Relaxed structures from a DFT study of the etch step (*O)3Si(OH) + HF(g) → (*O)3SiF + H2O(g) (HF replacing OH) on amorphous SiO2 with 4.1 OH per nm²

They can include metastable forms and reference structures, such as a clean host or a free molecule. Learned potentials proposed many of the starting structures, and made any amorphous part.

A slab (FH13O60Si29), relaxed in r2SCAN+rVV10 with the first 34 atoms held:
103
Lattice="12.0481 0 0 -0.1842 12.0409 0 0 0 25" pbc="T T F"
H 6.495 8.504 6
H 1.397 2.37 6.221
H 5.891 4.253 6.189
H 11.44 11.547 6.235
O 0.269 11.591 6.618
O 0.771 2.226 6.933
O 8.161 3.645 7.092
H 10.633 4.226 7.212
Si 6.606 3.958 7.436
Si 6.571 8.685 7.449
Si 0.771 0.764 7.654
O 7.192 10.182 7.744
H 2.94 4.14 7.884
Si 9.444 3.98 8.027
O 5.941 2.668 8.148
O 7.549 7.546 8.092
O 5.076 8.57 8.086
O 2.237 0.405 8.21
O 6.488 5.182 8.481
O 9.145 0.083 8.704
O 11.695 0.874 8.784
O 9.067 5.368 8.81
O 3.884 10.753 8.875
O 9.703 2.679 8.951
Si 7.654 6.183 8.968
Si 7.948 10.878 9.001
Si 3.326 0.06 9.347
Si 10.2 1.178 9.301
Si 4.285 9.267 9.312
O 8.806 9.659 9.647
O 2.968 8.441 9.835
O 6.863 11.426 10.101
O 5.329 9.28 10.562
O 2.308 11.819 10.685
Si 3.008 4.295 9.332
O 3.002 5.891 9.465
O 4.472 1.165 9.662
Si 5.363 2.518 9.667
O 4.38 3.749 9.986
O 1.803 3.591 10.159
O 7.318 6.417 10.536
Si 2.849 7.022 10.577
O 6.53 2.64 10.804
O 10.349 1.088 10.901
Si 9.201 9.472 11.214
O 1.41 6.788 11.293
O 10.694 9.978 11.491
O 11.733 3.262 11.567
O 4.135 7.031 11.578
Si 1.3 3.305 11.676
O 8.998 7.959 11.713
Si 7.111 11.49 11.706
O 9.054 3.178 11.781
Si 10.457 2.344 11.927
Si 4.96 8.404 11.912
O 7.958 0.87 12.025
Si 7.615 2.443 11.994
Si 7.652 7.085 11.963
Si 2.015 0.279 12.143
O 8.191 10.37 12.102
O 1.957 1.912 12.222
O 0.341 11.774 12.359
O 6.408 8.004 12.488
O 1.694 4.566 12.652
O 5.876 11.332 12.739
Si 1.183 6.115 12.758
Si 11.452 10.55 12.798
O 3.974 9.262 12.854
O 7.927 6.051 13.169
O 0.269 9.291 13.328
O 2.768 11.622 13.269
O 10.719 1.792 13.412
O 11.719 6.134 13.364
O 7.138 2.762 13.515
O 1.977 7.154 13.736
O 10.407 11.185 13.88
Si 3.371 10.279 13.962
Si 1.187 8.447 14.369
Si 5.95 11.289 14.391
Si 10.327 0.645 14.485
H 8.027 10.466 14.603
Si 8.228 6.484 14.721
O 9.697 7.196 14.734
O 8.746 0.876 14.77
Si 7.421 1.82 14.824
Si 11.19 6.62 14.843
O 2.292 9.493 14.889
O 7.125 10.278 14.888
O 4.571 10.691 14.944
O 6.226 0.751 14.962
H 7.034 8.371 15.138
O 7.105 7.428 15.354
O 0.149 7.769 15.421
O 8.327 5.133 15.633
O 11.191 0.769 15.831
H 7.58 3.736 15.947
O 11.064 5.357 15.865
H 9.226 4.971 15.975
O 7.505 2.764 16.14
H 11.812 4.828 16.144
H 10.857 1.409 16.479
H 8.868 2.64 16.906
F 9.78 2.693 17.224

A slab (FH11O59Si29), relaxed in r2SCAN+rVV10 with the first 34 atoms held:
100
Lattice="12.0481 0 0 -0.1842 12.0409 0 0 0 25" pbc="T T F"
H 6.495 8.504 6
H 1.397 2.37 6.221
H 5.891 4.253 6.189
H 11.44 11.547 6.235
O 0.269 11.591 6.618
O 0.771 2.226 6.933
O 8.161 3.645 7.092
H 10.633 4.226 7.212
Si 6.606 3.958 7.436
Si 6.571 8.685 7.449
Si 0.771 0.764 7.654
O 7.192 10.182 7.744
H 2.94 4.14 7.884
Si 9.444 3.98 8.027
O 5.941 2.668 8.148
O 7.549 7.546 8.092
O 5.076 8.57 8.086
O 2.237 0.405 8.21
O 6.488 5.182 8.481
O 9.145 0.083 8.704
O 11.695 0.874 8.784
O 9.067 5.368 8.81
O 3.884 10.753 8.875
O 9.703 2.679 8.951
Si 7.654 6.183 8.968
Si 7.948 10.878 9.001
Si 3.326 0.06 9.347
Si 10.2 1.178 9.301
Si 4.285 9.267 9.312
O 8.806 9.659 9.647
O 2.968 8.441 9.835
O 6.863 11.426 10.101
O 5.329 9.28 10.562
O 2.308 11.819 10.685
Si 3.012 4.296 9.331
O 3.006 5.891 9.463
O 4.473 1.164 9.661
Si 5.362 2.517 9.668
O 4.386 3.75 9.987
O 1.809 3.583 10.152
O 7.311 6.428 10.529
Si 2.846 7.021 10.576
O 6.524 2.621 10.819
O 10.335 1.09 10.903
Si 9.199 9.467 11.213
O 1.407 6.79 11.285
O 11.732 3.267 11.544
O 10.683 9.994 11.491
O 4.138 7.027 11.573
Si 1.302 3.311 11.671
O 8.995 7.958 11.715
Si 7.102 11.482 11.703
O 9.042 3.174 11.774
Si 10.457 2.359 11.913
Si 4.959 8.399 11.911
Si 7.612 2.436 12.007
Si 7.651 7.077 11.962
Si 2.007 0.283 12.141
O 7.941 0.857 12.073
O 8.184 10.362 12.105
O 1.954 1.915 12.217
O 0.325 11.794 12.361
O 6.407 7.996 12.497
O 1.693 4.574 12.636
O 5.855 11.293 12.714
Si 1.17 6.12 12.753
Si 11.436 10.568 12.798
O 3.966 9.253 12.852
O 7.933 6.013 13.132
O 11.708 6.155 13.342
O 0.254 9.321 13.337
O 2.754 11.614 13.267
O 10.719 1.823 13.403
O 7.155 2.762 13.54
O 1.966 7.169 13.721
O 10.37 11.209 13.872
Si 3.353 10.267 13.958
H 7.96 10.256 14.345
Si 1.163 8.444 14.366
Si 5.947 11.227 14.361
Si 10.355 0.684 14.477
Si 8.263 6.352 14.705
O 9.691 7.128 14.731
Si 7.417 1.787 14.819
O 7.13 10.219 14.836
O 6.258 0.69 14.924
O 8.806 0.97 14.879
Si 11.201 6.572 14.862
O 2.272 9.493 14.889
O 4.56 10.675 14.939
H 6.976 8.15 15.198
O 7.101 7.215 15.405
O 0.121 7.779 15.409
O 8.52 4.977 15.519
O 11.332 0.909 15.739
H 7.801 4.435 15.855
O 11.317 5.325 15.872
H 10.495 4.838 16.012
F 7.289 2.698 16.106
H 11.41 0.235 16.415

A slab (FH11O59Si29), relaxed in r2SCAN+rVV10 with the first 34 atoms held:
100
Lattice="12.0481 0 0 -0.1842 12.0409 0 0 0 25" pbc="T T F"
H 6.495 8.504 6
H 1.397 2.37 6.221
H 5.891 4.253 6.189
H 11.44 11.547 6.235
O 0.269 11.591 6.618
O 0.771 2.226 6.933
O 8.161 3.645 7.092
H 10.633 4.226 7.212
Si 6.606 3.958 7.436
Si 6.571 8.685 7.449
Si 0.771 0.764 7.654
O 7.192 10.182 7.744
H 2.94 4.14 7.884
Si 9.444 3.98 8.027
O 5.941 2.668 8.148
O 7.549 7.546 8.092
O 5.076 8.57 8.086
O 2.237 0.405 8.21
O 6.488 5.182 8.481
O 9.145 0.083 8.704
O 11.695 0.874 8.784
O 9.067 5.368 8.81
O 3.884 10.753 8.875
O 9.703 2.679 8.951
Si 7.654 6.183 8.968
Si 7.948 10.878 9.001
Si 3.326 0.06 9.347
Si 10.2 1.178 9.301
Si 4.285 9.267 9.312
O 8.806 9.659 9.647
O 2.968 8.441 9.835
O 6.863 11.426 10.101
O 5.329 9.28 10.562
O 2.308 11.819 10.685
Si 3.015 4.294 9.33
O 3.006 5.89 9.459
O 4.472 1.165 9.661
Si 5.367 2.516 9.673
O 4.387 3.75 9.987
O 1.81 3.585 10.154
O 7.313 6.438 10.525
Si 2.85 7.019 10.573
O 6.521 2.618 10.829
O 10.335 1.092 10.904
Si 9.204 9.472 11.211
O 1.409 6.783 11.283
O 11.728 3.269 11.54
O 10.688 10.002 11.487
O 4.14 7.023 11.57
Si 1.297 3.304 11.667
O 9.007 7.963 11.714
Si 7.103 11.479 11.704
O 9.034 3.169 11.793
Si 10.45 2.36 11.916
Si 4.964 8.396 11.91
Si 7.6 2.431 12.031
Si 7.659 7.085 11.957
Si 2.013 0.278 12.143
O 7.941 0.852 12.072
O 8.189 10.363 12.104
O 1.95 1.911 12.22
O 0.334 11.786 12.372
O 6.412 7.997 12.493
O 1.69 4.563 12.644
Si 1.17 6.112 12.747
O 5.857 11.275 12.714
O 3.958 9.242 12.846
Si 11.432 10.569 12.802
O 7.957 6.017 13.112
O 0.237 9.309 13.34
O 2.764 11.612 13.269
O 10.74 1.821 13.401
O 11.71 6.122 13.352
O 7.133 2.744 13.558
O 1.956 7.159 13.724
O 10.37 11.21 13.877
Si 3.36 10.259 13.955
Si 1.155 8.441 14.364
H 7.983 10.283 14.362
Si 5.957 11.218 14.363
Si 10.35 0.69 14.476
Si 8.24 6.304 14.698
O 9.693 7.048 14.814
O 7.146 10.213 14.838
O 6.261 0.675 14.923
O 8.806 0.973 14.87
Si 7.41 1.796 14.858
Si 11.211 6.536 14.871
O 2.268 9.488 14.882
O 4.57 10.652 14.936
H 7.091 8.188 15.232
O 8.279 4.836 15.348
O 7.126 7.236 15.394
O 0.118 7.765 15.409
O 11.337 0.911 15.737
O 11.271 5.276 15.883
H 0.021 4.754 15.971
F 7.288 2.603 16.196
H 8.433 4.729 16.287
H 11.391 0.237 16.415

A slab (FH11O59Si29), relaxed in r2SCAN+rVV10 with the first 34 atoms held:
100
Lattice="12.0481 0 0 -0.1842 12.0409 0 0 0 25" pbc="T T F"
H 6.495 8.504 6
H 1.397 2.37 6.221
H 5.891 4.253 6.189
H 11.44 11.547 6.236
O 0.269 11.59 6.618
O 0.771 2.226 6.933
O 8.161 3.645 7.092
H 10.634 4.226 7.212
Si 6.606 3.958 7.436
Si 6.571 8.685 7.449
Si 0.771 0.764 7.654
O 7.192 10.182 7.744
H 2.94 4.14 7.884
Si 9.444 3.98 8.027
O 5.941 2.668 8.148
O 7.549 7.546 8.092
O 5.076 8.57 8.086
O 2.237 0.405 8.21
O 6.488 5.182 8.481
O 9.145 0.083 8.704
O 11.695 0.874 8.784
O 9.067 5.368 8.81
O 3.884 10.753 8.875
O 9.703 2.679 8.951
Si 7.654 6.183 8.968
Si 7.948 10.878 9
Si 3.326 0.06 9.346
Si 10.2 1.178 9.301
Si 4.285 9.267 9.312
O 8.806 9.659 9.647
O 2.968 8.441 9.835
O 6.863 11.426 10.101
O 5.329 9.28 10.562
O 2.308 11.819 10.685
Si 3.014 4.294 9.33
O 3.004 5.89 9.46
O 4.472 1.165 9.661
Si 5.366 2.516 9.673
O 4.386 3.75 9.987
O 1.809 3.586 10.154
O 7.307 6.441 10.522
Si 2.851 7.02 10.574
O 6.52 2.62 10.828
O 10.337 1.094 10.904
Si 9.202 9.471 11.212
O 1.41 6.785 11.287
O 11.727 3.273 11.542
O 10.687 9.998 11.49
O 4.14 7.024 11.571
Si 1.296 3.306 11.668
O 9.003 7.961 11.715
Si 7.103 11.48 11.704
O 9.033 3.169 11.794
Si 10.45 2.362 11.917
Si 4.964 8.397 11.911
Si 7.599 2.432 12.032
Si 7.656 7.082 11.956
Si 2.012 0.279 12.142
O 7.939 0.854 12.072
O 8.189 10.364 12.104
O 1.948 1.912 12.219
O 0.334 11.783 12.371
O 6.41 7.994 12.499
O 1.695 4.564 12.644
O 5.858 11.273 12.714
Si 1.178 6.112 12.751
O 3.958 9.244 12.847
Si 11.431 10.569 12.804
O 7.953 5.999 13.098
O 0.236 9.309 13.344
O 2.765 11.615 13.268
O 10.741 1.821 13.401
O 11.72 6.12 13.364
O 7.129 2.748 13.556
O 1.962 7.162 13.728
O 10.37 11.213 13.879
Si 3.363 10.265 13.955
Si 1.162 8.447 14.364
H 7.982 10.267 14.374
Si 5.96 11.218 14.364
Si 10.347 0.694 14.477
Si 8.274 6.259 14.68
O 9.696 7.067 14.787
O 7.14 10.205 14.841
O 6.262 0.676 14.919
O 8.805 0.98 14.869
Si 7.406 1.803 14.859
Si 11.213 6.558 14.871
O 2.27 9.495 14.882
O 4.57 10.656 14.937
H 7.048 8.074 15.231
O 8.423 4.79 15.319
O 7.129 7.128 15.406
O 0.129 7.771 15.416
O 11.332 0.916 15.74
O 11.241 5.305 15.903
H 8.996 4.688 16.082
H 0.023 4.877 16.12
F 7.278 2.611 16.192
H 11.37 0.251 16.428

A slab (FH11O59Si29), relaxed in r2SCAN+rVV10 with the first 34 atoms held:
100
Lattice="12.0481 0 0 -0.1842 12.0409 0 0 0 25" pbc="T T F"
H 6.495 8.504 6
H 1.397 2.37 6.221
H 5.891 4.253 6.189
H 11.44 11.547 6.235
O 0.269 11.591 6.618
O 0.771 2.226 6.933
O 8.161 3.645 7.092
H 10.633 4.226 7.212
Si 6.606 3.958 7.436
Si 6.571 8.685 7.449
Si 0.771 0.764 7.654
O 7.192 10.182 7.744
H 2.94 4.14 7.884
Si 9.444 3.98 8.027
O 5.941 2.668 8.148
O 7.549 7.546 8.092
O 5.076 8.57 8.086
O 2.237 0.405 8.21
O 6.488 5.182 8.481
O 9.145 0.083 8.704
O 11.695 0.874 8.784
O 9.067 5.368 8.81
O 3.884 10.753 8.875
O 9.703 2.679 8.951
Si 7.654 6.183 8.968
Si 7.948 10.878 9.001
Si 3.326 0.06 9.347
Si 10.2 1.178 9.301
Si 4.285 9.267 9.312
O 8.806 9.659 9.647
O 2.968 8.441 9.835
O 6.863 11.426 10.101
O 5.329 9.28 10.562
O 2.308 11.819 10.685
Si 3.014 4.297 9.33
O 3.021 5.893 9.462
O 4.471 1.162 9.658
Si 5.361 2.513 9.662
O 4.382 3.744 9.989
O 1.803 3.602 10.154
O 7.302 6.461 10.515
Si 2.856 7.022 10.573
O 6.536 2.613 10.785
O 10.341 1.097 10.903
Si 9.182 9.473 11.22
O 1.411 6.792 11.277
O 11.727 3.278 11.548
O 10.661 10.015 11.499
O 4.134 7.034 11.583
Si 1.295 3.316 11.669
O 8.998 7.963 11.74
Si 7.091 11.498 11.706
O 9.037 3.175 11.766
Si 10.45 2.365 11.919
Si 4.976 8.397 11.921
Si 7.602 2.443 11.993
Si 7.664 7.061 11.961
Si 2.001 0.288 12.136
O 7.95 0.865 12.071
O 8.15 10.353 12.107
O 1.956 1.923 12.212
O 0.315 11.813 12.355
O 6.409 7.948 12.527
O 1.689 4.579 12.644
Si 1.168 6.125 12.739
O 5.84 11.334 12.716
Si 11.403 10.612 12.803
O 3.996 9.254 12.875
O 7.982 5.902 13.021
O 11.697 6.148 13.323
O 2.744 11.613 13.259
O 10.732 1.827 13.404
O 0.22 9.36 13.353
O 7.067 2.804 13.481
O 1.928 7.185 13.726
O 10.331 11.256 13.859
Si 3.37 10.284 13.961
H 7.92 10.266 14.306
Si 1.141 8.483 14.356
Si 5.944 11.316 14.372
Si 10.286 0.716 14.486
Si 8.48 5.753 14.557
O 9.118 4.27 14.734
Si 7.361 1.916 14.82
O 9.671 6.85 14.834
O 6.217 0.787 14.91
O 8.764 1.103 14.876
Si 11.248 6.539 14.856
O 2.278 9.497 14.88
O 7.146 10.361 14.871
O 4.555 10.734 14.943
H 9.838 4.215 15.375
O 0.085 7.804 15.399
O 7.266 5.979 15.595
H 6.838 6.837 15.625
O 11.227 0.746 15.8
O 11.508 5.259 15.844
F 7.207 2.813 16.096
H 11.045 1.389 16.486
H 0.156 5.338 16.498
